Relaxed structures from a DFT study of Hf(NEtMe)4 adsorbed on fluorinated monoclinic HfO2(-111), with 18.3 F per nm²

They can include metastable forms and reference structures, such as a clean host or a free molecule. Learned potentials proposed many of the starting structures, and made any amorphous part.

A slab (C12F48H32Hf37N4O48), relaxed in r2SCAN+rVV10 with the first 48 atoms held:
181
Lattice="11.8704 0 0 -4.9449 11.0328 0 0 0 35" pbc="T T F"
F 9.338 1.95 5.002
F 3.736 5.632 5
F -1.868 9.308 5
F 0.893 5.012 5.549
F 6.496 1.331 5.55
F 7.156 8.689 5.55
F 2.478 2.905 5.79
F 8.741 6.584 5.793
F 3.136 10.257 5.793
F -0.059 2.375 5.91
F 6.208 6.051 5.912
F 0.603 9.726 5.913
F 7.902 3.656 6.112
F 2.297 7.333 6.113
F -3.308 11.009 6.113
F 10.588 0.273 6.436
F 4.982 3.952 6.436
F -0.624 7.63 6.437
O 4.238 0.622 6.831
Hf 9.644 2.478 6.787
O -1.368 4.301 6.831
Hf 4.039 6.155 6.787
O 4.898 7.978 6.832
Hf -1.566 9.832 6.787
Hf 6.326 0.195 7.047
Hf 0.721 3.875 7.045
Hf 6.986 7.552 7.046
Hf 3.796 2.488 7.232
Hf -1.809 6.166 7.234
Hf 4.457 9.844 7.234
F 8.348 0.873 7.5
F 2.743 4.551 7.499
F -2.862 8.229 7.502
Hf 0.484 0.349 7.714
Hf 6.749 4.027 7.713
Hf 1.143 7.705 7.713
F 1.806 2.053 7.871
O 5.873 2.157 7.941
F 8.072 5.729 7.873
O 0.267 5.835 7.941
F 2.467 9.407 7.875
O 6.533 9.512 7.942
O -0.677 2.062 8.205
O 5.588 5.74 8.205
O -0.017 9.419 8.206
O 8.494 3.226 8.455
O 2.889 6.904 8.455
O -2.716 10.583 8.455
O 3.817 2.858 9.174
O -1.785 6.608 9.16
O 4.439 10.27 9.185
O 6.58 0.169 9.518
O 1.021 3.896 9.466
O 7.218 7.557 9.454
O 0.205 0.268 9.813
O 6.481 3.931 9.824
O 0.884 7.593 9.789
Hf 5.537 1.944 10.102
Hf -0.1 5.651 10.101
Hf 6.091 9.358 10.114
O -1.385 4.106 10.188
Hf -0.292 2.327 10.271
Hf 5.978 5.995 10.332
O 4.844 7.78 10.329
Hf 0.324 9.595 10.305
O 4.241 0.369 10.477
O 9.638 1.698 10.503
Hf 8.54 3.478 10.509
O 4.032 5.368 10.549
Hf 2.918 7.138 10.514
O -1.659 9.05 10.491
Hf -2.707 10.857 10.514
Hf -2.898 7.462 10.644
Hf 2.761 3.788 10.69
Hf 8.367 0.139 10.784
O 1.777 1.888 10.958
O 8.033 5.566 10.976
O 2.405 9.223 11.043
O 7.285 1.912 11.336
O -4.051 9.254 11.28
O 1.637 5.586 11.355
O 4.474 2.858 11.599
O -1.148 6.551 11.628
O 5.1 10.289 11.71
O -0.276 2.586 12.32
O 0.226 8.848 12.309
O 6.112 6.345 12.384
O 9.046 3.871 12.504
O 2.182 0.004 12.608
O 3.215 7.293 12.676
O 2.445 3.568 12.82
O -3.153 7.442 12.831
F 6.494 3.771 12.948
O 2.897 10.916 12.93
Hf 1.416 1.797 13.083
Hf 7.875 5.464 13.105
Hf 2.067 9 13.092
F 5.581 1.223 13.257
Hf -1.023 7.461 13.418
Hf -3.669 9.368 13.428
F 0.084 4.917 13.519
F 6.051 8.722 13.48
F 0.001 0.083 13.578
Hf 4.48 3.068 13.558
Hf 2.195 5.451 13.679
O 9.539 1.619 13.816
Hf 7.468 1.908 13.829
Hf 4.88 10.683 13.788
O 4.246 5.018 13.86
F 1.002 7.144 13.875
Hf -1.4 3.451 13.994
Hf 4.955 6.953 14.13
O -1.751 9.214 14.075
F -2.138 5.697 14.207
F 3.138 1.775 14.387
F 3.755 9.029 14.414
F 0.346 2.339 14.71
F 8.257 3.645 14.735
F 6.781 5.942 14.736
F 0.989 9.511 14.782
F 5.855 2.788 15.045
F 3.08 6.735 15.098
F 7.775 8.936 15.246
F 1.885 4.49 15.298
F 7.596 0.789 15.363
F -0.684 7.575 15.531
F 5.443 10.594 15.603
F -1.31 3.798 15.867
F 5.356 7.55 15.886
Hf -0.862 9.697 15.903
F -2.505 10.77 16.222
F 5.032 0.234 16.394
H 2.243 2.084 16.685
H 3.834 2.809 16.942
H 1.318 8.922 17.201
H -2.433 7.15 17.282
H -3.489 8.558 17.324
H 10.62 1.022 17.408
C 2.886 2.546 17.434
H 0.264 1.89 17.45
H 2.394 3.474 17.743
H 5.759 9.699 17.721
C -2.634 8.085 17.817
N -1.451 8.976 17.813
C -0.403 1.271 18.056
H -0.281 7.261 18.129
C 0.996 8.984 18.252
N 0.283 0.033 18.438
C -0.335 8.293 18.499
H 0.979 10.038 18.531
N 3.126 1.646 18.552
C 6.278 9.964 18.648
Hf -2.675 10.861 18.593
H 1.787 8.487 18.814
H 10.439 2.965 18.912
H -2.902 7.833 18.85
H 4.849 2.72 19.044
H 6.798 9.071 19.006
C -0.878 2.087 19.252
H 5.526 10.216 19.409
C 3.994 2.253 19.553
H -0.548 8.236 19.57
H -0.023 2.424 19.844
H 2.867 4.095 19.838
H 10.337 1.502 19.9
H 4.406 1.472 20.195
C 3.289 3.282 20.431
H -0.351 10.331 20.433
N -2.457 10.319 20.54
H 2.479 2.808 20.987
H 7.416 9.891 20.966
H 3.989 3.72 21.146
C -1.152 10.214 21.168
C -3.531 10.104 21.506
H -1.015 9.237 21.654
H 0.861 1.128 21.842
H -0.991 10.984 21.934
H -3.302 9.212 22.109
C 1.169 0.261 22.428
H 2.062 0.529 22.996
H 0.377 0.033 23.145

A slab (C12F48H32Hf37N4O48), relaxed in r2SCAN+rVV10 with the first 48 atoms held:
181
Lattice="11.8704 0 0 -4.9449 11.0328 0 0 0 35" pbc="T T F"
F 9.338 1.95 5.002
F 3.736 5.632 5
F -1.868 9.308 5
F 0.893 5.012 5.549
F 6.496 1.331 5.55
F 7.156 8.689 5.55
F 2.478 2.905 5.79
F 8.741 6.584 5.793
F 3.136 10.257 5.793
F -0.059 2.375 5.91
F 6.208 6.051 5.912
F 0.603 9.726 5.913
F 7.902 3.656 6.112
F 2.297 7.333 6.113
F -3.308 11.009 6.113
F 10.588 0.273 6.436
F 4.982 3.952 6.436
F -0.624 7.63 6.437
O 4.238 0.622 6.831
Hf 9.644 2.478 6.787
O -1.368 4.301 6.831
Hf 4.039 6.155 6.787
O 4.898 7.978 6.832
Hf -1.566 9.832 6.787
Hf 6.326 0.195 7.047
Hf 0.721 3.875 7.045
Hf 6.986 7.552 7.046
Hf 3.796 2.488 7.232
Hf -1.809 6.166 7.234
Hf 4.457 9.844 7.234
F 8.348 0.873 7.5
F 2.743 4.551 7.499
F -2.862 8.229 7.502
Hf 0.484 0.349 7.714
Hf 6.749 4.027 7.713
Hf 1.143 7.705 7.713
F 1.806 2.053 7.871
O 5.873 2.157 7.941
F 8.072 5.729 7.873
O 0.267 5.835 7.941
F 2.467 9.407 7.875
O 6.533 9.512 7.942
O -0.677 2.062 8.205
O 5.588 5.74 8.205
O -0.017 9.419 8.206
O 8.494 3.226 8.455
O 2.889 6.904 8.455
O -2.716 10.583 8.455
O 3.832 2.937 9.177
O -1.791 6.596 9.172
O 4.484 10.276 9.178
O 6.63 0.225 9.521
O 1.006 3.888 9.494
O 7.265 7.563 9.501
O 0.21 0.256 9.827
O 6.487 3.927 9.787
O 0.867 7.607 9.815
Hf 5.51 1.973 10.113
Hf -0.108 5.664 10.114
Hf 6.144 9.326 10.136
O 4.203 0.412 10.179
O 4.836 7.768 10.177
Hf -0.288 2.336 10.291
O -1.418 4.116 10.268
Hf 5.967 5.999 10.334
Hf 0.362 9.688 10.293
O 9.637 1.717 10.532
Hf 8.516 3.5 10.502
Hf 2.925 7.155 10.488
O -1.571 9.042 10.537
Hf -2.672 10.827 10.487
O 4.041 5.351 10.609
Hf 8.408 0.124 10.723
Hf 2.768 3.778 10.721
Hf -2.845 7.474 10.715
O 1.783 1.843 10.961
O 8.027 5.551 10.992
O 2.402 9.195 10.969
O 7.26 1.944 11.398
O 1.64 5.588 11.354
O -3.96 9.265 11.354
O 4.388 2.663 11.682
O -1.149 6.538 11.656
O 5.106 10.165 11.699
O -0.089 2.809 12.297
F 6.105 4.271 12.298
O 6.073 6.686 12.326
O 0.415 10.067 12.355
O 3.24 7.395 12.591
O -2.349 11.025 12.578
O 8.737 3.722 12.686
O 3.019 10.976 12.79
O 2.492 3.657 12.881
O -3.22 7.316 12.867
Hf 1.55 1.796 13.029
Hf 2.119 9.158 13.028
F 0.182 0.103 13.136
Hf 7.637 5.511 13.069
F 0.802 7.434 13.205
O 9.865 1.599 13.376
F -0.068 5.105 13.491
Hf 7.849 1.938 13.564
Hf 4.615 3.372 13.599
Hf 2.098 5.633 13.581
Hf -3.525 9.35 13.55
F 5.743 1.317 13.738
Hf -1.243 6.983 13.665
F 6.235 8.85 13.666
O -1.504 8.926 13.744
O 4.149 5.268 13.85
Hf 5.053 10.726 13.768
Hf -1.276 3.404 14.041
F 3.367 1.712 14.117
Hf 4.87 7.152 14.053
Hf -0.701 10.74 14.156
F 9.403 5.428 14.344
F 3.836 9.126 14.324
F 6.62 3.472 14.369
F 0.418 2.225 14.648
F 6.61 6.041 14.702
F 1.066 9.68 14.712
F 2.741 7.051 14.924
F -2.783 10.791 14.915
F 8.371 0.538 15.032
F 8.842 2.983 15.099
F 1.768 4.673 15.189
F -3.644 8.361 15.205
F -0.451 6.95 15.416
F 6.04 10.757 15.411
F 4.448 3.121 15.609
F -0.857 3.993 15.793
F 5.138 7.628 15.872
H -1.067 9.371 15.907
N 4.594 0.346 16.238
H 6.253 1.651 16.228
H 1.78 10.99 16.344
C 5.974 0.68 16.646
H 4.469 5.116 16.601
H 0.407 1.621 16.842
C -0.806 10.049 16.756
H 6.172 5.171 17.072
H 1.057 8.965 17.1
H 1.807 0.619 17.178
H -1.768 10.169 17.257
C 5.147 5.093 17.451
C 1.197 1.442 17.573
H 0.321 3.858 17.623
H 2.276 5.399 17.568
C 0.138 9.233 17.618
H 6.062 0.758 17.734
Hf 3.942 2.237 17.654
N 1.996 2.639 17.809
H -0.366 8.303 17.885
H 4.944 5.999 18.035
C 1.154 3.715 18.316
N 4.928 3.906 18.273
H 0.721 1.078 18.496
C 1.872 5.034 18.513
H 0.38 9.765 18.535
H 1.162 5.777 18.882
H 7.332 5.117 19.119
H 2.689 4.948 19.23
H 0.713 3.386 19.273
H 7.445 3.363 19.263
N 4.17 1.188 19.41
H -2.474 9.973 19.411
H 6.282 1.326 19.543
C 5.449 4.139 19.618
C 6.97 4.255 19.68
H 2.158 1.35 19.957
H 5.01 5.071 20.009
C 5.431 0.899 20.077
H 0.677 10.858 20.205
C 3.057 0.833 20.294
H 5.109 3.34 20.274
C -2.17 10.369 20.382
H 7.302 4.368 20.715
H -1.295 9.809 20.718
H 5.445 1.339 21.084
H -2.978 10.175 21.09
H 3.272 1.217 21.303

A slab (C12F48H32Hf37N4O48), relaxed in r2SCAN+rVV10 with the first 48 atoms held:
181
Lattice="11.8704 0 0 -4.9449 11.0328 0 0 0 35" pbc="T T F"
F 9.338 1.95 5.002
F 3.736 5.632 5
F -1.868 9.308 5
F 0.893 5.012 5.549
F 6.496 1.331 5.55
F 7.156 8.689 5.55
F 2.478 2.905 5.79
F 8.741 6.584 5.793
F 3.136 10.257 5.793
F -0.059 2.375 5.91
F 6.208 6.051 5.912
F 0.603 9.726 5.913
F 7.902 3.656 6.112
F 2.297 7.333 6.113
F -3.308 11.009 6.113
F 10.588 0.273 6.436
F 4.982 3.952 6.436
F -0.624 7.63 6.437
O 4.238 0.622 6.831
Hf 9.644 2.478 6.787
O -1.368 4.301 6.831
Hf 4.039 6.155 6.787
O 4.898 7.978 6.832
Hf -1.566 9.832 6.787
Hf 6.326 0.195 7.047
Hf 0.721 3.875 7.045
Hf 6.986 7.552 7.046
Hf 3.796 2.488 7.232
Hf -1.809 6.166 7.234
Hf 4.457 9.844 7.234
F 8.348 0.873 7.5
F 2.743 4.551 7.499
F -2.862 8.229 7.502
Hf 0.484 0.349 7.714
Hf 6.749 4.027 7.713
Hf 1.143 7.705 7.713
F 1.806 2.053 7.871
O 5.873 2.157 7.941
F 8.072 5.729 7.873
O 0.267 5.835 7.941
F 2.467 9.407 7.875
O 6.533 9.512 7.942
O -0.677 2.062 8.205
O 5.588 5.74 8.205
O -0.017 9.419 8.206
O 8.494 3.226 8.455
O 2.889 6.904 8.455
O -2.716 10.583 8.455
O 3.812 2.918 9.166
O -1.795 6.591 9.182
O 4.474 10.267 9.17
O 6.601 0.201 9.472
O 0.992 3.888 9.483
O 7.27 7.557 9.495
O 0.212 0.247 9.816
O 6.477 3.932 9.815
O 0.87 7.606 9.817
Hf 5.502 1.972 10.085
Hf -0.11 5.657 10.107
Hf 6.166 9.327 10.092
O 4.207 0.42 10.252
Hf -0.292 2.313 10.293
O -1.396 4.098 10.28
Hf 5.977 5.992 10.301
O 4.871 7.776 10.265
Hf 0.368 9.668 10.293
O 9.631 1.683 10.527
Hf 8.526 3.466 10.51
O 4.03 5.365 10.539
Hf 2.927 7.15 10.511
O -1.577 9.039 10.541
Hf -2.678 10.827 10.509
Hf 8.344 0.132 10.708
Hf 2.741 3.81 10.71
Hf -2.855 7.479 10.743
O 1.757 1.854 10.978
O 8.033 5.522 10.999
O 2.423 9.209 10.982
O 7.237 1.9 11.322
O 1.644 5.587 11.34
O -3.959 9.254 11.352
O 4.43 2.857 11.632
O 5.094 10.223 11.633
O -1.182 6.533 11.679
O -0.267 2.545 12.348
O 0.408 9.945 12.341
O 6.016 6.251 12.353
O 2.658 0.065 12.595
O 8.886 3.675 12.604
O 3.306 7.408 12.607
O 2.372 3.62 12.839
O 3.03 10.988 12.848
F 0.175 0.052 12.94
F 6.42 3.737 12.93
O -3.237 7.286 12.897
F 0.823 7.439 12.914
Hf 1.494 1.764 13.079
Hf 7.756 5.425 13.087
Hf 2.153 9.128 13.074
F 5.499 1.235 13.316
F -0.082 4.88 13.316
F 6.148 8.598 13.32
Hf 4.438 3.288 13.572
Hf -1.137 6.968 13.642
Hf 5.1 10.653 13.574
Hf 7.525 1.921 13.741
Hf 1.94 5.593 13.731
Hf -3.681 9.267 13.725
O 4.027 5.164 13.931
O -1.597 8.852 13.926
O 9.606 1.488 13.975
Hf -1.404 3.302 14.02
Hf 4.867 6.993 14.042
Hf -0.745 10.675 14.021
F -2.311 5.412 14.312
F 3.247 1.83 14.38
F 3.902 9.194 14.371
F 0.348 2.133 14.686
F 6.61 5.81 14.696
F 0.985 9.475 14.676
F 8.284 3.407 14.908
F 2.771 7.052 14.915
F -2.895 10.751 14.892
F 5.758 2.885 15.018
F 0.319 6.517 14.975
F 6.391 10.278 15.033
F 7.358 0.771 15.24
F 1.796 4.402 15.206
F 7.946 8.184 15.247
F 4.524 0.16 15.811
F -1.12 3.759 15.838
F 5.201 7.539 15.822
H -1.856 7.156 15.958
H 8.337 5.522 16.791
H 3.638 5.648 16.831
H 2.866 9.629 16.796
H -1.106 5.82 16.859
H -1.917 9.347 16.92
C -1.726 6.706 17
H 1.402 8.701 17.063
H 3.422 3.953 17.3
H 1.082 4.003 17.484
C 8.753 6.278 17.461
H 8.053 7.111 17.501
C 2.367 8.971 17.508
C 3.801 4.923 17.628
H 2.974 8.068 17.609
H 4.877 4.828 17.797
N -1.044 7.646 17.825
C -1.715 8.932 17.917
H -2.677 8.886 18.445
H -1.08 9.654 18.438
C 0.911 4.409 18.486
H 8.837 5.837 18.458
H -0.169 4.613 18.554
H 1.676 10.643 18.674
N 1.673 5.617 18.76
C 2.182 9.677 18.84
C 3.099 5.393 18.901
H 1.125 3.621 19.224
H 3.559 6.327 19.238
Hf 0.455 7.175 19.197
H 3.17 9.919 19.263
H 3.277 4.652 19.698
N 1.43 8.867 19.784
H -1.562 4.038 20.613
H -1.698 8.326 20.726
N -0.528 6.585 20.865
H 0.886 10.486 21.038
C 1.367 9.497 21.087
H -2.62 6.895 21.176
C -1.65 7.394 21.3
H 0.653 4.963 21.379
H 2.373 9.65 21.506
C -1.398 4.37 21.64
C -0.29 5.419 21.696
H 0.804 8.878 21.786
H 9.528 4.759 22.025
H -1.13 3.499 22.242
H -1.552 7.674 22.36
H -0.149 5.735 22.742

A slab (F48Hf36O48), relaxed in r2SCAN+rVV10 with the first 48 atoms held:
132
Lattice="11.8704 0 0 -4.9449 11.0328 0 0 0 28" pbc="T T F"
F 9.338 1.95 5.002
F 3.736 5.632 5
F -1.868 9.308 5
F 6.496 1.331 5.55
F 0.893 5.012 5.549
F 7.156 8.689 5.55
F 2.478 2.905 5.79
F 8.741 6.584 5.793
F 3.136 10.257 5.793
F -0.059 2.375 5.91
F 6.208 6.051 5.912
F 0.603 9.726 5.913
F 7.902 3.656 6.112
F 2.297 7.333 6.113
F -3.308 11.009 6.113
F 10.588 0.273 6.436
F 4.982 3.952 6.436
F -0.624 7.63 6.437
O 4.238 0.622 6.831
Hf 9.644 2.478 6.787
O -1.368 4.301 6.831
Hf 4.039 6.155 6.787
O 4.898 7.978 6.832
Hf -1.566 9.832 6.787
Hf 6.326 0.195 7.047
Hf 0.721 3.875 7.045
Hf 6.986 7.552 7.046
Hf 3.796 2.488 7.232
Hf -1.809 6.166 7.234
Hf 4.457 9.844 7.234
F 8.348 0.873 7.5
F 2.743 4.551 7.499
F -2.862 8.229 7.502
Hf 0.484 0.349 7.714
Hf 6.749 4.027 7.713
Hf 1.143 7.705 7.713
F 1.806 2.053 7.871
O 5.873 2.157 7.941
F 8.072 5.729 7.873
O 0.267 5.835 7.941
F 2.467 9.407 7.875
O 6.533 9.512 7.942
O -0.677 2.062 8.205
O 5.588 5.74 8.205
O -0.017 9.419 8.206
O 8.494 3.226 8.455
O 2.889 6.904 8.455
O -2.716 10.583 8.455
O -1.786 6.611 9.136
O 3.809 2.854 9.181
O 4.442 10.279 9.187
O 6.582 0.172 9.504
O 1.033 3.876 9.464
O 7.193 7.569 9.452
O 0.206 0.268 9.821
O 6.471 3.93 9.821
O 0.889 7.592 9.777
Hf -0.087 5.623 10.043
Hf 5.535 1.945 10.098
Hf 6.096 9.366 10.13
O -1.382 4.093 10.152
Hf -0.291 2.316 10.286
Hf 5.96 5.998 10.337
O 4.827 7.789 10.347
Hf 0.322 9.588 10.289
O 4.257 0.358 10.491
O 9.646 1.706 10.543
Hf 8.539 3.493 10.511
Hf 2.902 7.154 10.525
O -1.648 9.039 10.481
Hf -2.704 10.841 10.543
O 4.011 5.378 10.572
Hf -2.928 7.48 10.613
Hf 2.752 3.785 10.71
Hf 8.357 0.145 10.782
O 1.784 1.865 10.994
O 8.007 5.571 10.954
O 2.391 9.252 11.069
O 7.283 1.918 11.33
O -4.04 9.276 11.312
O 1.609 5.596 11.351
O -1.197 6.498 11.517
O 4.468 2.866 11.601
O 5.077 10.273 11.705
O -0.218 2.646 12.334
O 0.262 8.688 12.276
O 6.111 6.381 12.387
O 9.097 3.949 12.493
O -2.613 11.002 12.64
O 3.104 7.316 12.709
O 2.427 3.6 12.843
O -3.122 7.425 12.753
F 6.52 3.786 12.912
O 2.891 10.93 12.946
Hf 1.467 1.754 13.115
Hf 7.874 5.504 13.107
Hf 2.026 9.039 13.124
F 5.562 1.236 13.282
Hf -0.96 7.231 13.284
F 0.04 0.059 13.411
Hf 4.5 3.139 13.545
F -0.002 5.139 13.46
F 6.089 8.746 13.505
Hf -3.566 9.327 13.554
Hf 2.181 5.517 13.691
O 9.54 1.609 13.801
O 4.22 5.069 13.833
Hf 4.921 10.671 13.764
Hf 7.462 1.9 13.853
Hf -1.389 3.413 13.968
O -1.605 8.911 14.133
Hf 4.982 6.982 14.174
F 0.916 7.258 14.236
F -2.194 5.778 14.287
F 3.176 1.851 14.405
F 3.764 9.048 14.414
F 0.339 2.281 14.699
F 8.306 3.612 14.724
F 6.718 5.852 14.73
F 0.852 9.825 14.721
F 5.881 2.86 15.018
F 3.122 6.743 15.123
F 7.891 8.419 15.183
F -2.903 10.749 15.238
F 1.764 4.563 15.275
F 7.549 0.807 15.397
F 5.618 10.594 15.526
Hf -0.989 10.213 15.621
F -1.199 3.917 15.782
F 5.393 7.566 15.908
F 4.614 0.808 16.318
F -0.976 9.038 17.064

The free adsorbate (C12H32HfN4), relaxed in r2SCAN+rVV10:
49
C12H32HfN4
Hf 0.031 -0.476 -0.141
C -2.958 1.644 -1.555
C -2.359 0.257 -1.766
N -1.958 -0.424 -0.545
C -3.07 -0.884 0.257
H -3.866 1.601 -0.951
H -2.236 2.285 -1.044
H -3.216 2.105 -2.511
H -1.479 0.354 -2.418
H -3.071 -0.374 -2.324
H -2.703 -1.447 1.118
H -3.693 -0.064 0.642
H -3.73 -1.549 -0.32
C 0.209 3.592 0.555
C 1.167 2.404 0.48
N 0.801 1.396 -0.496
C 1.011 1.832 -1.864
H -0.795 3.255 0.824
H 0.143 4.114 -0.401
H 0.542 4.313 1.304
H 2.183 2.777 0.267
H 1.219 1.934 1.467
H 0.314 2.619 -2.185
H 0.89 0.991 -2.555
H 2.032 2.222 -2.006
C 0.613 0.338 3.792
C -0.353 -0.174 2.727
N 0.229 -1.107 1.775
C 0.698 -2.34 2.365
H 1.513 0.751 3.333
H 0.918 -0.466 4.463
H 0.144 1.116 4.397
H -1.225 -0.63 3.224
H -0.755 0.688 2.166
H 0.984 -3.041 1.579
H -0.087 -2.818 2.97
H 1.569 -2.197 3.017
C 3.074 -1.327 -0.644
C 2.216 -2.067 -1.657
N 0.796 -1.829 -1.472
C 0.015 -2.599 -2.421
H 4.131 -1.542 -0.804
H 2.826 -1.628 0.378
H 2.936 -0.245 -0.722
H 2.419 -3.148 -1.583
H 2.522 -1.776 -2.676
H 0.266 -2.341 -3.461
H -1.051 -2.419 -2.275
H 0.195 -3.679 -2.307
